Relaxed structures: NbVI6

One point defect at a time was put into NbVI6: I vacancy; Nb-on-I antisite; V interstitial. The perfect cell has 24 atoms. Its lattice was held, and the atoms relaxed.

NbVI6 (P-31m), spin-polarized, relaxed in rVV10 (doubtful):
{"group": "P-31m", "cell": {"a": 7.067, "c": 6.547}, "sites": [["I", "6k", 0, 0.3249, 0.2527], ["Nb", "1a", 0, 0, 0], ["V", "1b", 0, 0, 0.5]]}

NbVI6 (P-31m), spin-polarized, relaxed in r2SCAN+rVV10:
{"group": "P-31m", "cell": {"a": 7.125, "c": 6.509}, "sites": [["I", "6k", 0, 0.3207, 0.2485], ["Nb", "1a", 0, 0, 0], ["V", "1b", 0, 0, 0.5]]}

A neutral I vacancy in NbVI6 (P-31m), 24-atom cell, spin-polarized, relaxed in r2SCAN+D3(BJ):
23
Lattice="7.1526 0 6.5221 -3.5763 6.1944 6.5221 -3.5763 -6.1944 6.5221" pbc="T T T"
V -0.181 0 3.52
I 4.63 0 4.635
I 1.155 -1.982 4.861
I 1.155 1.982 4.861
I -2.425 -4.283 4.965
I -2.409 0 5.021
I -2.425 4.283 4.965
Nb 6.74 0 6.173
Nb -0.022 0 6.523
I 2.298 0 8.126
I -1.084 -2.003 8.181
I -1.084 2.003 8.181
V 0.039 0 9.824
I 1.188 -1.987 11.429
I 1.188 1.987 11.429
I -2.264 0 11.451
Nb 0.024 0 13.035
I 2.627 -4.295 14.651
I -1.066 -2.011 14.686
I 2.308 0 14.697
I -1.066 2.011 14.686
I 2.627 4.295 14.651
V 0.028 0 16.292

A neutral I vacancy in NbVI6 (P-31m), 24-atom cell, spin-polarized, relaxed in rVV10:
23
Lattice="7.0668 0 6.5471 -3.5334 6.12 6.5471 -3.5334 -6.12 6.5471" pbc="T T T"
V -0.186 0 3.608
I 4.532 0 4.71
I 1.191 -2.014 4.851
I 1.191 2.014 4.851
I -2.308 -4.144 4.978
I -2.477 0 5.004
I -2.308 4.144 4.978
Nb -0.041 0 6.44
I -1.084 -1.981 8.213
I 2.26 0 8.183
I -1.084 1.981 8.213
V 0.031 0 9.988
I 1.202 -2.059 11.457
I -2.352 0 11.454
I 1.202 2.059 11.457
Nb 0.01 0 12.94
I 2.584 -4.223 14.732
I -1.077 -1.977 14.742
I 2.265 0 14.748
I -1.077 1.977 14.742
I 2.584 4.223 14.732
V 0.016 0 16.479
Nb -0.304 0 19.27

A neutral I vacancy in NbVI6 (P-31m), 24-atom cell, spin-polarized, relaxed in r2SCAN+rVV10:
23
Lattice="7.1247 0 6.5087 -3.5624 6.1702 6.5087 -3.5624 -6.1702 6.5087" pbc="T T T"
V -0.18 0 3.51
I 4.604 0 4.626
I 1.155 -1.984 4.85
I 1.155 1.984 4.85
I -2.409 -4.257 4.953
I -2.407 0 5.01
I -2.409 4.257 4.953
Nb 6.715 0 6.161
Nb -0.02 0 6.513
I 2.303 0 8.113
I -1.083 -2.005 8.17
I -1.083 2.005 8.17
V 0.042 0 9.804
I 1.189 -1.988 11.406
I -2.264 0 11.425
I 1.189 1.988 11.406
Nb 0.022 0 13.004
I 2.605 -4.269 14.62
I 2.605 4.269 14.62
I -1.065 -2.012 14.655
I 2.307 0 14.665
I -1.065 2.012 14.655
V 0.028 0 16.259

A neutral Nb-on-I antisite in NbVI6 (P-31m), 24-atom cell, spin-polarized, relaxed in r2SCAN+D3(BJ):
24
Lattice="7.1526 0 6.5221 -3.5763 6.1944 6.5221 -3.5763 -6.1944 6.5221" pbc="T T T"
Nb 0.454 0 0.701
Nb 2.106 0 2.815
V -0.317 0 3.257
I 1.101 -2.023 4.502
I 4.601 0 4.46
I 1.101 2.023 4.502
I -2.457 0 4.957
I -2.406 -4.34 5.172
I -2.406 4.34 5.172
Nb -0.005 0 6.227
I 2.256 0 7.888
I -1.034 -1.971 8.021
I -1.034 1.971 8.021
V 0.071 0 9.706
I 1.226 -1.967 11.356
I -2.189 0 11.37
I 1.226 1.967 11.356
Nb 0.092 0 13.006
I 2.238 -4.274 14.62
I -1.032 -1.996 14.608
I -1.032 1.996 14.608
I 2.238 4.274 14.62
I 2.329 0 14.711
V 0.026 0 16.313

A neutral Nb-on-I antisite in NbVI6 (P-31m), 24-atom cell, spin-polarized, relaxed in rVV10:
24
Lattice="7.0668 0 6.5471 -3.5334 6.12 6.5471 -3.5334 -6.12 6.5471" pbc="T T T"
Nb 0.466 0 0.725
Nb 2.103 0 2.902
V -0.271 0 3.244
I 1.115 -2.102 4.523
I 1.115 2.102 4.523
I 4.598 0 4.63
I -2.464 0 4.965
I -2.335 -4.247 5.169
I -2.335 4.247 5.169
Nb 0.046 0 6.194
I 2.255 0 7.981
I -1.029 -1.95 8.067
I -1.029 1.95 8.067
V 0.077 0 9.862
I -2.284 0 11.339
I 1.239 -2.049 11.363
I 1.239 2.049 11.363
Nb 0.062 0 12.871
I -1.097 -1.953 14.646
I -1.097 1.953 14.646
I 2.199 -4.164 14.701
I 2.28 0 14.717
I 2.199 4.164 14.701
V 0.016 0 16.41

A neutral Nb-on-I antisite in NbVI6 (P-31m), 24-atom cell, spin-polarized, relaxed in r2SCAN+rVV10:
24
Lattice="7.1247 0 6.5087 -3.5624 6.1702 6.5087 -3.5624 -6.1702 6.5087" pbc="T T T"
Nb 0.46 0 0.693
Nb 2.116 0 2.809
V -0.307 0 3.247
I 1.106 -2.023 4.496
I 4.594 0 4.482
I 1.106 2.023 4.496
I -2.453 0 4.94
I -2.387 -4.313 5.15
I -2.387 4.313 5.15
Nb -0.002 0 6.213
I 2.253 0 7.881
I -1.04 -1.97 8.005
I -1.04 1.97 8.005
V 0.065 0 9.691
I 1.218 -1.972 11.334
I -2.199 0 11.343
I 1.218 1.972 11.334
Nb 0.083 0 12.976
I 2.233 -4.247 14.589
I -1.049 -1.992 14.581
I -1.049 1.992 14.581
I 2.233 4.247 14.589
I 2.325 0 14.673
V 0.027 0 16.278

A neutral V interstitial in NbVI6 (P-31m), 24-atom cell, spin-polarized, relaxed in r2SCAN+D3(BJ):
{"group": "R32", "cell": {"a": 12.389, "c": 19.566}, "sites": [["I", "18f", 0.1025, 0.5589, 0.749], ["I", "18f", 0.1035, 0.8796, 0.7497], ["I", "18f", 0.1093, 0.2238, 0.4181], ["Nb", "9e", 0, 0.6645, 0.5], ["V", "3b", 0, 0, 0.5], ["V", "9d", 0, 0.6639, 0]]}

A neutral V interstitial in NbVI6 (P-31m), 24-atom cell, spin-polarized, relaxed in rVV10:
{"group": "R32", "cell": {"a": 12.24, "c": 19.641}, "sites": [["I", "18f", 0.1062, 0.2247, 0.9169], ["I", "18f", 0.1073, 0.8847, 0.249], ["I", "18f", 0.1073, 0.5577, 0.249], ["Nb", "9d", 0, 0.6644, 0], ["V", "3a", 0, 0, 0], ["V", "9e", 0, 0.6662, 0.5]]}

A neutral V interstitial in NbVI6 (P-31m), 24-atom cell, spin-polarized, relaxed in r2SCAN+rVV10 (doubtful):
{"group": "R32", "cell": {"a": 12.34, "c": 19.526}, "sites": [["I", "18f", 0.1047, 0.56, 0.2496], ["I", "18f", 0.1064, 0.8814, 0.2485], ["I", "18f", 0.1085, 0.5535, 0.5851], ["Nb", "9d", 0, 0.6616, 0], ["V", "3a", 0, 0, 0], ["V", "9e", 0, 0.666, 0.5]]}
